Relaxed point defects in GaBO3 (R-3c)

Each is one defect in a periodic cell, named by the atoms that it adds and removes. Nearby atoms may have rearranged, and its site needn't be the most stable one. Unless it was free, the lattice is the bulk crystal's, which may come from another functional.

One O vacancy (B22Ga22O65, charge +2), loosely relaxed in r2SCAN:
109
Lattice="-2.2861 -1.3199 9.4656 -9.1444 2.6398 -4.7328 2.2861 -9.2391 -4.7328" pbc="T T T"
Ga -6.826 -3.904 -7.152
O -3.07 -7.782 -5.951
B -7.415 -6.594 -5.95
B -2.36 -6.592 -5.917
O -3.069 -5.406 -5.892
O -7.496 -5.342 -5.854
O -5.252 -3.854 -5.885
O -7.755 -2.659 -5.937
Ga -6.854 -1.361 -4.783
Ga -4.47 -5.106 -4.558
O -5.891 -0.068 -3.654
B -4.57 -7.891 -3.601
O -1.381 -7.923 -3.552
O -3.877 -6.694 -3.581
O -6.145 -5.146 -3.565
O -8.442 -1.201 -3.563
O -3.828 -1.21 -3.553
B -9.136 -0.016 -3.556
O 0.698 -9.121 -3.476
B -0.004 -7.924 -3.53
O 0.692 -6.737 -3.542
O -1.584 -5.143 -3.536
O -8.226 -3.956 -3.531
B -6.847 -3.95 -3.546
O -3.595 -3.888 -3.458
B -2.214 -3.923 -3.499
O -6.151 -2.768 -3.549
O -8.435 1.183 -3.536
Ga -6.762 1.148 -2.549
Ga -6.852 -6.596 -2.368
Ga -2.274 -6.604 -2.356
Ga -9.145 -2.634 -2.356
Ga -4.567 -2.603 -2.323
O -9.796 1.392 -1.254
O -0.874 -9.24 -1.178
O -2.949 -8.046 -1.178
O -5.256 -6.479 -1.199
O -0.679 -6.483 -1.161
O -7.773 -5.294 -1.171
B -4.568 -5.283 -1.179
O -3.19 -5.29 -1.179
B 0.009 -5.285 -1.187
O -5.257 -4.089 -1.183
O -0.674 -4.094 -1.186
O -7.551 -2.499 -1.182
O -2.963 -2.505 -1.168
B -6.867 -1.311 -1.196
O -5.491 -1.291 -1.201
B -2.278 -1.314 -1.168
O -0.9 -1.31 -1.164
O -7.555 -0.102 -1.225
O -2.979 -0.121 -1.157
Ga -4.556 -7.92 -0.021
Ga -6.852 -3.973 -0.019
Ga -2.282 -3.975 -0.009
Ga -9.119 -0.058 0.043
Ga -4.595 0.021 -0.011
Ga -0.116 -7.854 0.115
O 0.701 -9.342 1.138
O -3.931 -1.453 1.141
O -8.233 1.383 1.053
O -6.168 -7.828 1.201
O -1.647 -7.782 1.244
B -6.852 -6.627 1.226
O -3.698 -6.59 1.197
B -2.326 -6.579 1.222
O -6.183 -5.431 1.187
O -1.608 -5.408 1.195
O -8.444 -3.834 1.159
O -3.89 -3.832 1.176
O -5.972 -2.654 1.17
B -4.603 -2.66 1.153
B -9.139 -2.642 1.174
O -1.369 -2.65 1.17
O -8.438 -1.454 1.191
O -6.179 0.153 1.167
O -8.233 -6.665 1.305
Ga -2.399 -1.392 2.261
Ga -2.311 -9.248 2.401
Ga -4.584 -5.266 2.364
Ga -6.834 -1.316 2.366
O -2.978 -5.153 3.548
B -6.84 -3.968 3.549
B -2.281 -3.965 3.549
O -7.534 -2.785 3.523
O -2.964 -2.763 3.533
O -9.819 -1.188 3.546
O -5.236 -1.194 3.539
B -9.133 0.006 3.532
O -7.756 0.017 3.511
B -4.547 0 3.549
O -9.825 1.201 3.544
O -0.696 -9.117 3.573
O -3.271 -7.918 3.56
B -0.007 -7.922 3.563
O -0.697 -6.732 3.554
O -5.467 -3.972 3.566
O -0.902 -3.955 3.558
Ga -2.296 -6.602 4.728
Ga -4.539 -2.632 4.736
Ga -11.423 1.317 4.735
O -1.365 -5.281 5.915
O -3.816 -4.062 5.925
O -1.573 -2.487 5.908
B -6.796 -1.349 5.861
O -3.651 -1.302 5.929
B -2.279 -1.304 5.91
O -6.164 -0.134 5.905
Ga -2.255 -3.944 7.11

One O vacancy (B22Ga22O65, charge +1, atomic moments summing to 0.5 μB), relaxed in r2SCAN:
109
Lattice="-2.2861 -1.3199 9.4656 -9.1444 2.6398 -4.7328 2.2861 -9.2391 -4.7328" pbc="T T T"
Ga -6.848 -3.942 -7.117
O -3.045 -7.786 -5.933
B -6.943 -6.601 -5.921
B -2.342 -6.596 -5.917
O -7.512 -5.398 -5.903
O -3.045 -5.408 -5.903
O -5.256 -3.85 -5.894
O -7.763 -2.65 -5.925
Ga -6.859 -1.343 -4.761
Ga -4.527 -5.177 -4.618
B -4.573 -7.904 -3.58
O -1.381 -7.917 -3.553
O -3.884 -6.708 -3.572
O -8.45 -1.198 -3.556
O -3.86 -1.203 -3.553
O -5.924 -0.036 -3.602
O -8.448 1.185 -3.556
O 0.688 -9.114 -3.536
B -0.002 -7.92 -3.548
O 0.688 -6.728 -3.55
O -6.159 -5.146 -3.544
O -1.596 -5.147 -3.545
O -8.232 -3.962 -3.545
B -6.857 -3.952 -3.544
O -3.634 -3.921 -3.5
B -2.253 -3.94 -3.523
O -6.162 -2.766 -3.548
Ga -6.817 1.221 -2.481
Ga -6.861 -6.599 -2.363
Ga -2.276 -6.601 -2.358
Ga -4.575 -2.62 -2.339
O -0.895 -9.239 -1.183
O -2.965 -8.047 -1.188
O -5.261 -6.476 -1.19
O -0.683 -6.479 -1.177
O -7.774 -5.286 -1.169
B -4.573 -5.281 -1.178
O -3.195 -5.284 -1.183
B 0.002 -5.283 -1.185
O -5.262 -4.088 -1.179
O -0.685 -4.091 -1.184
O -7.551 -2.501 -1.184
O -2.973 -2.508 -1.173
B -6.864 -1.31 -1.189
O -5.488 -1.302 -1.189
B -2.288 -1.314 -1.177
O -0.91 -1.314 -1.178
O -7.553 -0.108 -1.209
O -2.983 -0.121 -1.177
O -9.806 1.439 -1.198
Ga -4.561 -7.919 -0.015
Ga -0.03 -7.911 0.031
Ga -6.859 -3.96 -0.004
Ga -2.286 -3.967 -0.001
Ga -9.142 -0.019 0.01
Ga -4.58 0.007 0.003
Ga -0.007 0.001 -0.004
O -8.235 1.359 1.11
O 0.693 -9.356 1.178
O -6.171 -7.811 1.199
O -1.613 -7.791 1.198
O -8.234 -6.637 1.25
B -6.856 -6.613 1.207
O -3.677 -6.599 1.187
B -2.299 -6.595 1.193
O -6.177 -5.42 1.186
O -1.602 -5.408 1.185
O -8.453 -3.834 1.178
O -3.886 -3.832 1.181
B 0 -2.651 1.178
B -9.144 -2.64 1.178
O -5.955 -2.642 1.179
B -4.58 -2.644 1.176
O -1.375 -2.642 1.183
O -8.45 -1.447 1.18
O -3.897 -1.447 1.175
O -6.176 0.143 1.175
Ga -2.318 -1.333 2.337
Ga -2.3 -9.236 2.377
Ga -4.576 -5.274 2.36
Ga -0.005 -5.28 2.368
Ga -6.848 -1.318 2.362
O -0.698 -6.728 3.549
O -2.982 -5.154 3.548
B -2.287 -3.963 3.547
O -7.541 -2.78 3.537
O -2.969 -2.764 3.545
O -9.827 -1.192 3.546
O -5.253 -1.192 3.546
B -9.142 0.002 3.539
O -7.765 0.009 3.528
B -4.562 -0.001 3.547
O -9.832 1.196 3.55
O -0.699 -9.111 3.56
O -3.252 -7.918 3.552
B -0.007 -7.919 3.556
B -6.848 -3.968 3.552
O -5.474 -3.969 3.558
O -0.909 -3.959 3.551
Ga -2.295 -6.601 4.728
Ga -4.555 -2.633 4.734
O -1.374 -5.281 5.914
O -3.854 -4.074 5.922
O -1.587 -2.501 5.915
B -6.829 -1.336 5.888
O -3.659 -1.31 5.921
B -2.284 -1.312 5.917
O -6.171 -0.131 5.909
Ga -2.273 -3.953 7.101

One Ga vacancy (B22Ga21O66, charge -3), loosely relaxed in r2SCAN:
109
Lattice="-2.2861 -1.3199 9.4656 -9.1444 2.6398 -4.7328 2.2861 -9.2391 -4.7328" pbc="T T T"
Ga -6.861 -3.997 -7.128
O -2.984 -7.785 -5.929
B -6.856 -6.597 -5.92
O -5.478 -6.609 -5.871
B -2.298 -6.591 -5.925
O -7.533 -5.398 -5.865
O -5.251 -3.814 -5.856
O -7.757 -2.654 -5.925
Ga -4.592 -5.285 -4.731
Ga -6.868 -1.307 -4.728
B -4.56 -7.923 -3.562
O -1.402 -7.887 -3.583
O -3.877 -6.724 -3.553
O 0.677 -6.719 -3.562
O -1.599 -5.155 -3.563
B -2.287 -3.964 -3.575
O -8.459 -1.24 -3.569
O -3.865 -1.205 -3.552
B 0.007 -7.947 -3.533
O -6.168 -5.157 -3.515
O -8.234 -3.969 -3.545
B -6.857 -3.969 -3.533
O -3.666 -3.969 -3.548
O -6.169 -2.773 -3.533
B -9.106 0.013 -3.525
O -5.923 -0.02 -3.539
O 0.634 -9.098 -3.403
O -8.417 1.129 -3.398
Ga -2.278 -6.61 -2.379
Ga -9.14 -2.64 -2.368
Ga -4.565 -2.646 -2.354
Ga -6.883 1.335 -2.396
Ga -6.889 -6.623 -2.326
O -0.942 -1.372 -1.355
O -0.928 -9.238 -1.163
O -2.988 -8.046 -1.189
O -5.238 -6.469 -1.182
O -0.682 -6.484 -1.195
O -7.777 -5.271 -1.17
B -4.557 -5.282 -1.18
O -3.179 -5.278 -1.188
B 0.012 -5.293 -1.196
O -5.254 -4.094 -1.179
O -0.681 -4.109 -1.201
O -7.537 -2.523 -1.174
O -3.005 -2.527 -1.172
B -6.851 -1.329 -1.161
O -5.473 -1.328 -1.179
B -2.252 -1.335 -1.222
O -2.978 -0.14 -1.188
O -9.836 1.454 -1.159
O -7.53 -0.147 -1.136
Ga -4.597 -7.926 0.005
Ga 0.002 -7.942 -0.004
Ga -6.877 -3.99 0.007
Ga -2.26 -3.93 -0.011
Ga -9.138 0.022 -0.003
Ga -4.539 0.007 -0.011
O -1.606 -7.773 1.13
O 0.699 -9.374 1.154
O -6.158 -7.78 1.182
B -6.884 -6.584 1.217
O -3.663 -6.592 1.174
B -2.286 -6.59 1.156
O -6.132 -5.393 1.168
O -1.599 -5.396 1.17
O -8.457 -3.811 1.197
O -3.883 -3.826 1.175
B -9.148 -2.627 1.191
O -5.958 -2.642 1.184
B -4.58 -2.638 1.176
O -1.36 -2.649 1.165
O -3.899 -1.451 1.177
O -8.456 -1.435 1.19
O -6.15 0.126 1.184
O -8.21 1.318 1.158
O -8.194 -6.548 1.35
Ga -2.249 -1.296 2.322
Ga -2.254 -9.253 2.39
Ga -4.573 -5.274 2.351
Ga -6.859 -1.31 2.373
O -0.72 -9.048 3.392
O -9.771 1.177 3.398
O -3.214 -7.9 3.534
B -0.031 -7.933 3.52
O -5.272 -6.715 3.549
O -2.968 -5.147 3.528
O -5.47 -3.95 3.544
B -2.28 -3.951 3.528
O -0.904 -3.951 3.54
O -2.969 -2.762 3.511
O -5.261 -1.195 3.548
B -9.143 0.027 3.528
O -0.678 -6.68 3.564
B -6.849 -3.956 3.571
O -7.537 -2.764 3.559
O -9.814 -1.201 3.557
O -7.734 -0.032 3.578
B -4.577 0.003 3.557
Ga -2.268 -6.612 4.724
Ga -4.546 -2.635 4.727
O -1.379 -5.266 5.92
O -3.885 -4.106 5.851
O -1.604 -2.522 5.86
B -6.839 -1.328 5.921
O -3.659 -1.311 5.866
B -2.281 -1.323 5.915
O -6.153 -0.135 5.924
Ga -2.273 -3.923 7.123

One Ga vacancy (B22Ga21O66, charge -2, atomic moments summing to 0.9 μB), loosely relaxed in r2SCAN:
109
Lattice="-2.2861 -1.3199 9.4656 -9.1444 2.6398 -4.7328 2.2861 -9.2391 -4.7328" pbc="T T T"
Ga -6.86 -3.98 -7.105
O -2.979 -7.788 -5.927
B -6.856 -6.596 -5.917
O -5.479 -6.602 -5.881
B -2.294 -6.593 -5.926
O -7.54 -5.401 -5.877
O -5.254 -3.814 -5.865
O -7.761 -2.647 -5.921
Ga -4.585 -5.283 -4.731
Ga -6.867 -1.309 -4.725
B -4.559 -7.922 -3.56
O -1.389 -7.892 -3.582
O -3.874 -6.725 -3.554
O 0.689 -6.72 -3.56
O -1.596 -5.159 -3.563
B -2.286 -3.967 -3.572
O -8.463 -1.23 -3.571
B 0.012 -7.932 -3.538
O -6.169 -5.155 -3.525
O -8.235 -3.967 -3.546
B -6.858 -3.965 -3.537
O -3.664 -3.969 -3.548
O -6.17 -2.771 -3.536
O -3.868 -1.201 -3.549
B -9.118 0.012 -3.528
O -5.929 -0.016 -3.539
O 0.632 -9.103 -3.422
O -8.419 1.133 -3.406
Ga -2.281 -6.606 -2.373
Ga -9.14 -2.64 -2.369
Ga -4.567 -2.646 -2.359
Ga -6.879 1.326 -2.377
Ga -6.878 -6.614 -2.347
O -0.937 -1.382 -1.336
O -0.926 -9.238 -1.166
O -2.987 -8.047 -1.19
O -5.243 -6.47 -1.185
O -0.682 -6.481 -1.196
O -7.771 -5.279 -1.174
B -4.56 -5.281 -1.182
O -3.181 -5.278 -1.186
B 0.008 -5.288 -1.194
O -5.254 -4.092 -1.182
O -0.685 -4.104 -1.202
O -7.537 -2.525 -1.176
O -2.998 -2.518 -1.171
B -6.849 -1.332 -1.163
O -5.471 -1.328 -1.179
B -2.258 -1.326 -1.215
O -2.968 -0.131 -1.185
O -9.834 1.453 -1.162
O -7.528 -0.146 -1.139
Ga -4.592 -7.922 0.003
Ga -0.002 -7.934 -0.003
Ga -6.871 -3.986 0.003
Ga -2.266 -3.933 -0.008
Ga -9.135 0.013 -0.003
Ga -4.544 0.003 -0.01
O -1.609 -7.773 1.134
O 0.697 -9.372 1.157
O -6.169 -7.789 1.18
B -6.879 -6.594 1.209
O -3.666 -6.592 1.175
B -2.289 -6.588 1.159
O -6.141 -5.401 1.166
O -1.599 -5.395 1.172
O -8.451 -3.816 1.197
O -3.883 -3.828 1.177
B -9.144 -2.632 1.189
O -5.955 -2.641 1.182
B -4.577 -2.638 1.178
O -1.365 -2.64 1.17
O -8.455 -1.438 1.192
O -3.894 -1.449 1.18
O -6.149 0.127 1.185
O -8.211 1.319 1.161
O -8.201 -6.538 1.33
Ga -2.26 -1.306 2.342
Ga -2.258 -9.246 2.372
Ga -4.571 -5.273 2.355
Ga -6.855 -1.314 2.368
O -0.718 -9.054 3.402
O -9.766 1.183 3.417
O -3.208 -7.903 3.534
B -0.018 -7.932 3.523
O -5.269 -6.719 3.544
O -2.968 -5.149 3.532
O -5.473 -3.951 3.544
B -2.28 -3.955 3.532
O -0.904 -3.954 3.542
O -2.97 -2.765 3.521
O -5.264 -1.195 3.549
B -9.148 0.013 3.533
O -0.674 -6.69 3.566
B -6.852 -3.953 3.568
O -7.541 -2.762 3.559
O -9.827 -1.199 3.556
O -7.746 -0.028 3.577
B -4.578 0.002 3.555
Ga -2.27 -6.609 4.721
Ga -4.553 -2.636 4.727
O -1.375 -5.272 5.917
O -3.883 -4.106 5.86
O -1.597 -2.519 5.871
B -6.843 -1.326 5.921
O -3.658 -1.317 5.875
B -2.281 -1.323 5.912
O -6.157 -0.132 5.921
Ga -2.276 -3.939 7.099

One B vacancy (B21Ga22O66, charge -3), loosely relaxed in r2SCAN:
109
Lattice="-2.2861 -1.3199 9.4656 -9.1444 2.6398 -4.7328 2.2861 -9.2391 -4.7328" pbc="T T T"
Ga -6.855 -6.595 -9.42
Ga -6.898 -4.061 -7.014
O -2.889 -7.821 -5.9
O -5.298 -6.605 -5.911
B -2.242 -6.615 -5.923
O -7.651 -5.253 -5.928
O -5.26 -3.804 -5.915
O -7.798 -2.55 -5.895
Ga -4.654 -5.36 -4.814
Ga -6.877 -1.299 -4.713
O 0.675 -9.108 -3.59
O 0.685 -6.71 -3.6
O -1.605 -5.149 -3.561
O -3.685 -3.979 -3.569
B -2.312 -3.97 -3.568
O -6.175 -2.758 -3.554
O -3.897 -1.185 -3.552
O -8.457 1.183 -3.584
B -4.562 -7.909 -3.549
O -1.367 -7.916 -3.525
B 0.015 -7.908 -3.541
O -3.864 -6.729 -3.494
O -6.169 -5.133 -3.51
B -6.871 -3.957 -3.547
O -8.242 -3.94 -3.494
O -8.466 -1.182 -3.521
O -5.962 0.022 -3.527
Ga -6.862 -6.601 -2.415
Ga -2.285 -6.589 -2.361
Ga -4.577 -2.653 -2.384
Ga -9.14 -2.641 -2.358
Ga -6.941 1.396 -2.279
O -0.948 -9.243 -1.184
O -2.996 -8.048 -1.179
O -5.271 -6.458 -1.181
O -0.749 -6.399 -1.193
B -9.133 -5.293 -1.184
O -7.758 -5.287 -1.174
B -4.588 -5.269 -1.18
O -3.213 -5.26 -1.176
B -0.021 -5.238 -1.185
O -5.272 -4.076 -1.168
O -0.715 -4.041 -1.196
O -7.53 -2.529 -1.163
O -2.983 -2.507 -1.195
B -6.838 -1.336 -1.17
O -5.459 -1.34 -1.176
B -2.281 -1.32 -1.19
O -0.91 -1.311 -1.192
O -7.521 -0.16 -1.172
O -2.966 -0.131 -1.202
Ga 0.114 -7.942 -0.086
Ga -9.172 0.106 -0.082
Ga -4.582 -7.914 -0.007
Ga -6.879 -3.968 0.028
Ga -2.288 -3.951 0.001
Ga -4.546 0 0.016
O -6.15 -7.787 1.135
O -1.393 -2.65 1.136
O 0.672 -9.374 1.212
O -1.563 -7.797 1.152
O -8.221 -6.585 1.151
B -6.853 -6.609 1.187
O -3.639 -6.607 1.159
B -2.26 -6.615 1.155
O -6.162 -5.405 1.2
O -1.596 -5.41 1.174
O -8.47 -3.836 1.204
O -3.885 -3.836 1.185
B -9.149 -2.637 1.187
O -5.937 -2.635 1.194
B -4.555 -2.629 1.199
B -0.021 -2.629 1.194
O -8.473 -1.437 1.172
O -3.858 -1.448 1.2
O -6.162 0.125 1.175
O -8.218 1.306 1.223
Ga -2.26 -9.239 2.342
Ga -6.885 -1.312 2.346
Ga -4.567 -5.299 2.372
Ga -2.167 -1.286 2.457
O -0.674 -9.125 3.538
O -3.144 -7.933 3.526
O -5.18 -6.728 3.534
O -0.675 -6.742 3.549
O -2.982 -5.192 3.546
O -5.49 -3.953 3.542
O -0.928 -4.042 3.545
B -6.868 -3.946 3.549
O -5.289 -1.194 3.543
B -9.151 0.015 3.55
O -7.773 0.001 3.549
B -4.593 -0.003 3.548
O -9.833 1.204 3.549
B -2.297 -3.991 3.55
O -3.028 -2.833 3.556
O -7.551 -2.747 3.556
O -0.772 -1.355 3.556
O -9.833 -1.178 3.551
Ga -2.276 -6.61 4.727
Ga -4.576 -2.648 4.718
O -1.386 -5.278 5.916
O -3.91 -4.095 5.91
B -6.877 -1.308 5.927
O -3.666 -1.327 5.893
B -2.279 -1.332 5.906
O -6.165 -0.127 5.908
O -1.612 -2.53 5.962
Ga -2.291 -3.95 7.094

One interstitial O atom (B22Ga22O67, charge -2), loosely relaxed in r2SCAN:
111
Lattice="-2.2861 -1.3199 9.4656 -9.1444 2.6398 -4.7328 2.2861 -9.2391 -4.7328" pbc="T T T"
Ga -6.778 -3.928 -7.063
O -2.971 -7.824 -5.928
B -6.87 -6.6 -5.908
O -5.493 -6.61 -5.925
B -2.287 -6.624 -5.924
O -7.542 -5.404 -5.881
O -5.225 -3.828 -5.851
O -7.766 -2.654 -5.918
Ga -6.774 -1.311 -4.783
Ga 2.265 -9.234 -4.717
Ga -4.576 -5.271 -4.738
B -4.586 -7.944 -3.561
O -3.889 -6.763 -3.578
O -1.544 -5.218 -3.552
O -8.272 -3.991 -3.557
O -8.449 -1.194 -3.581
O -5.963 0.041 -3.57
O -8.468 1.191 -3.554
O -1.365 -7.942 -3.498
B 0.017 -7.934 -3.498
O 0.71 -6.745 -3.546
O -6.198 -5.162 -3.55
B -6.893 -3.97 -3.542
B -2.268 -4.046 -3.521
O -6.262 -2.763 -3.503
O 0.736 -9.11 -3.416
O -3.621 -4.154 -3.431
O -3.834 -0.716 -2.741
Ga -4.516 -2.52 -2.527
Ga -6.874 -6.608 -2.385
Ga -2.291 -6.629 -2.373
Ga -6.889 1.314 -2.37
O -0.933 -9.27 -1.153
O -2.983 -8.059 -1.203
O -5.26 -6.461 -1.233
O -0.688 -6.49 -1.179
O -7.778 -5.289 -1.218
B -4.567 -5.257 -1.226
O -3.186 -5.315 -1.169
B 0.007 -5.302 -1.184
O -5.245 -4.072 -1.238
O -0.688 -4.111 -1.193
O -7.59 -2.515 -1.2
B -6.891 -1.324 -1.165
O -0.881 -1.334 -1.175
O -7.586 -0.126 -1.196
O -9.847 1.443 -1.165
O -2.955 -2.5 -1.146
O -5.54 -1.338 -1.098
B -2.261 -1.315 -1.074
O -2.816 -0.079 -0.82
Ga -4.603 -7.891 -0.054
Ga -6.836 -3.953 -0.051
Ga -0.023 -7.942 -0.001
Ga -2.297 -3.968 -0.019
Ga -9.168 -0.012 -0.014
Ga -4.571 -0.042 0.016
B -6.88 -6.606 1.146
O -6.186 -5.434 1.086
O -8.472 -3.859 1.091
O -3.867 -3.848 1.108
B -9.141 -2.657 1.147
O -5.949 -2.637 1.097
O -8.474 -1.451 1.122
O 0.651 -9.397 1.18
O -6.199 -7.798 1.165
O -1.611 -7.812 1.181
O -8.254 -6.6 1.186
O -3.663 -6.594 1.162
B -2.286 -6.616 1.177
O -1.594 -5.421 1.171
B -4.578 -2.671 1.163
B 0.002 -2.651 1.168
O -1.375 -2.648 1.183
O -3.9 -1.471 1.248
O -6.186 0.106 1.187
O -8.252 1.309 1.167
Ga -4.585 -5.318 2.288
Ga -0.004 -5.278 2.339
Ga -6.877 -1.363 2.339
Ga -2.336 -9.321 2.377
Ga -2.301 -1.346 2.386
O -5.4 -3.953 3.204
O -7.676 -2.789 3.296
O -0.693 -9.128 3.54
O -3.197 -7.955 3.545
B -0.009 -7.934 3.526
O -5.259 -6.757 3.534
O -0.702 -6.746 3.52
O -2.969 -5.19 3.542
B -2.297 -3.994 3.542
O -0.919 -3.976 3.531
O -9.851 -1.184 3.533
B -9.16 0.003 3.531
O -7.788 0.011 3.51
O -9.848 1.2 3.543
O -2.972 -2.797 3.559
O -5.298 -1.205 3.567
B -4.599 -0.025 3.562
B -6.754 -3.879 3.754
Ga -2.27 -6.637 4.721
Ga -4.651 -2.754 4.667
O -6.399 -3.385 5.044
O -1.377 -5.3 5.914
O -3.899 -4.15 5.927
O -1.621 -2.532 5.911
O -3.705 -1.366 5.909
B -2.329 -1.35 5.907
O -6.206 0.035 5.88
B -6.881 -1.151 6.124
Ga -2.299 -3.981 7.091

One interstitial O atom (B22Ga22O67, charge -1, atomic moments summing to 0.9 μB), loosely relaxed in r2SCAN:
111
Lattice="-2.2861 -1.3199 9.4656 -9.1444 2.6398 -4.7328 2.2861 -9.2391 -4.7328" pbc="T T T"
Ga -6.794 -3.937 -7.068
O -2.977 -7.816 -5.928
B -6.872 -6.596 -5.91
O -5.495 -6.598 -5.916
B -2.29 -6.617 -5.917
O -7.549 -5.402 -5.901
O -5.231 -3.805 -5.856
O -7.77 -2.646 -5.917
Ga -6.839 -1.301 -4.769
Ga -4.574 -5.266 -4.733
B -4.589 -7.937 -3.553
O -3.889 -6.759 -3.572
O -8.249 -3.971 -3.559
O -8.458 -1.192 -3.574
O -6.01 0.062 -3.578
O -8.479 1.197 -3.551
O 0.708 -9.114 -3.495
O -1.369 -7.937 -3.523
B 0.011 -7.923 -3.524
O 0.708 -6.739 -3.545
O -6.186 -5.154 -3.549
O -1.544 -5.211 -3.54
B -6.871 -3.958 -3.548
B -2.265 -4.04 -3.5
O -6.207 -2.755 -3.518
O -3.622 -4.167 -3.385
O -3.937 -0.892 -2.927
Ga -6.87 -6.602 -2.38
Ga -2.295 -6.629 -2.37
Ga -4.56 -2.635 -2.389
Ga -6.904 1.331 -2.357
O -0.923 -9.266 -1.166
O -2.981 -8.066 -1.189
O -5.259 -6.479 -1.218
O -0.691 -6.489 -1.179
O -7.774 -5.285 -1.206
B -4.564 -5.285 -1.199
B 0 -5.299 -1.186
O -5.253 -4.096 -1.206
O -0.692 -4.107 -1.187
O -7.576 -2.516 -1.194
O -2.964 -2.509 -1.151
B -6.888 -1.319 -1.157
O -0.9 -1.328 -1.181
O -7.582 -0.123 -1.188
O -9.847 1.449 -1.177
O -3.187 -5.326 -1.143
O -5.532 -1.331 -1.092
B -2.277 -1.319 -1.127
O -2.898 -0.092 -0.999
Ga -4.599 -7.915 -0.035
Ga -0.01 -7.932 -0.006
Ga -6.853 -3.957 -0.018
Ga -2.29 -3.972 -0.006
Ga -9.165 -0.007 -0.011
Ga -4.583 -0.021 0.022
Ga -0.016 0.002 0.004
O -6.184 -5.436 1.095
O -8.465 -3.845 1.136
O -3.871 -3.842 1.119
O -5.951 -2.63 1.112
O -8.472 -1.447 1.139
O 0.658 -9.385 1.18
O -6.195 -7.798 1.173
O -1.601 -7.81 1.182
O -8.255 -6.601 1.185
B -6.88 -6.609 1.151
O -3.66 -6.611 1.167
B -2.282 -6.615 1.177
O -1.592 -5.423 1.18
B -4.576 -2.66 1.161
B -9.144 -2.648 1.159
O -1.381 -2.649 1.184
B -0.006 -2.645 1.173
O -3.895 -1.459 1.225
O -6.188 0.112 1.197
O -8.254 1.315 1.171
Ga -4.577 -5.333 2.286
Ga -6.877 -1.346 2.343
Ga -2.305 -9.263 2.378
Ga 0.003 -5.284 2.35
Ga -2.293 -1.328 2.365
O -5.424 -3.947 3.17
O -7.65 -2.744 3.389
O -0.692 -9.121 3.542
B -0.004 -7.928 3.536
O -5.261 -6.746 3.546
O -0.697 -6.741 3.532
O -2.972 -5.183 3.537
B -2.283 -3.998 3.531
O -0.909 -3.978 3.532
O -2.955 -2.794 3.54
O -9.858 -1.181 3.532
B -9.16 0.005 3.534
O -7.787 0.01 3.522
O -9.847 1.201 3.544
O -3.199 -7.938 3.551
O -5.284 -1.211 3.58
B -4.588 -0.024 3.564
B -6.779 -3.867 3.704
Ga -2.272 -6.623 4.727
Ga -4.541 -2.708 4.653
O -6.216 -3.497 5.011
O -1.377 -5.293 5.913
O -3.886 -4.147 5.928
O -1.62 -2.524 5.905
O -3.701 -1.355 5.911
B -2.32 -1.339 5.91
O -6.21 -0.022 5.921
B -6.938 -1.177 6.089
Ga -2.299 -3.976 7.09

One interstitial Ga atom (B22Ga23O66, charge +3), loosely relaxed in r2SCAN:
111
Lattice="-2.2861 -1.3199 9.4656 -9.1444 2.6398 -4.7328 2.2861 -9.2391 -4.7328" pbc="T T T"
Ga -6.856 -3.957 -7.142
O -2.999 -7.824 -5.891
B -6.877 -6.594 -5.936
O -5.492 -6.616 -5.947
B -2.288 -6.646 -5.903
O -7.528 -5.384 -5.929
O -7.751 -2.627 -5.906
Ga -7.043 -1.232 -4.755
Ga -4.544 -5.503 -4.746
Ga -4.607 -2.7 -4.621
O 0.663 -9.13 -3.551
O -6.133 -5.157 -3.618
B -6.87 -4.006 -3.588
O -3.687 -3.974 -3.576
B -2.257 -3.963 -3.554
O -6.164 -2.771 -3.593
O -5.985 -0.058 -3.558
B -4.581 -7.941 -3.521
O -1.386 -7.928 -3.524
B -0.008 -7.927 -3.538
O -3.865 -6.766 -3.515
O 0.681 -6.734 -3.544
O -1.611 -5.155 -3.528
O -8.221 -3.97 -3.547
O -3.93 -1.277 -3.522
O -8.503 -1.202 -3.523
O -8.473 1.176 -3.546
Ga -6.863 -6.629 -2.375
Ga -6.878 1.292 -2.374
Ga -2.267 -6.61 -2.322
Ga -4.564 -2.624 -1.963
O -0.908 -9.251 -1.179
O -2.981 -8.045 -1.159
O -5.265 -6.497 -1.199
O -0.676 -6.475 -1.173
O -7.8 -5.319 -1.246
B -4.576 -5.322 -1.162
O -3.206 -5.268 -1.179
B 0.007 -5.282 -1.184
O -0.679 -4.088 -1.177
O -7.544 -2.547 -1.191
O -0.9 -1.327 -1.177
O -3.01 -0.173 -1.168
O -7.572 -0.137 -1.181
O -9.844 1.456 -1.19
O -5.297 -4.126 -1.134
O -2.929 -2.542 -1.098
B -6.914 -1.329 -1.132
B -2.262 -1.325 -1.138
O -5.529 -1.334 -1.032
Ga -6.958 -4.073 -0.073
Ga -4.575 -7.93 0.034
Ga 0.007 -7.936 -0.012
Ga -2.248 -4.01 0.044
Ga -9.172 0.005 -0.012
Ga -0.017 -0.005 0.011
Ga -4.563 0.012 0.062
O -6.14 -5.459 1.119
O -8.475 -3.822 1.131
O 0.706 -9.364 1.177
O -6.174 -7.83 1.202
O -1.584 -7.834 1.185
O -3.647 -6.654 1.188
O -8.238 -6.61 1.157
B -6.862 -6.637 1.169
B -2.266 -6.649 1.184
O -1.595 -5.446 1.194
O -3.9 -3.902 1.221
B -9.15 -2.613 1.16
O -1.414 -2.644 1.202
B -0.042 -2.638 1.215
O -4.01 -1.528 1.237
O -8.448 -1.427 1.17
O -6.176 0.109 1.212
O -8.235 1.315 1.184
B -4.599 -2.75 1.331
O -6.064 -2.893 1.508
Ga -2.303 -9.258 2.389
Ga -4.516 -5.388 2.363
Ga -0.021 -5.313 2.384
Ga -2.296 -1.315 2.366
Ga -6.918 -1.151 2.423
B -6.636 -3.669 2.769
O -7.421 -4.969 3.238
B -0.039 -7.958 3.516
O -0.704 -6.756 3.541
B -2.266 -3.993 3.544
O -5.4 -3.917 3.546
O -2.93 -2.781 3.53
O -7.475 -2.675 3.46
O -9.849 -1.162 3.529
O -0.723 -9.144 3.55
O -3.206 -7.946 3.562
O -5.268 -6.759 3.571
O -2.969 -5.178 3.564
O -0.896 -3.988 3.551
O -5.268 -1.178 3.607
B -9.179 0.042 3.567
O -7.802 0.048 3.602
B -4.568 0.011 3.579
O -9.866 1.215 3.553
Ga -2.277 -6.616 4.743
Ga -4.41 -2.562 4.708
O -1.381 -5.272 5.917
O -3.905 -4.077 5.909
O -1.601 -2.513 5.914
B -6.904 -1.347 5.934
O -3.652 -1.316 5.943
B -2.267 -1.311 5.935
O -6.196 -0.19 5.955
Ga -2.295 -3.958 7.085
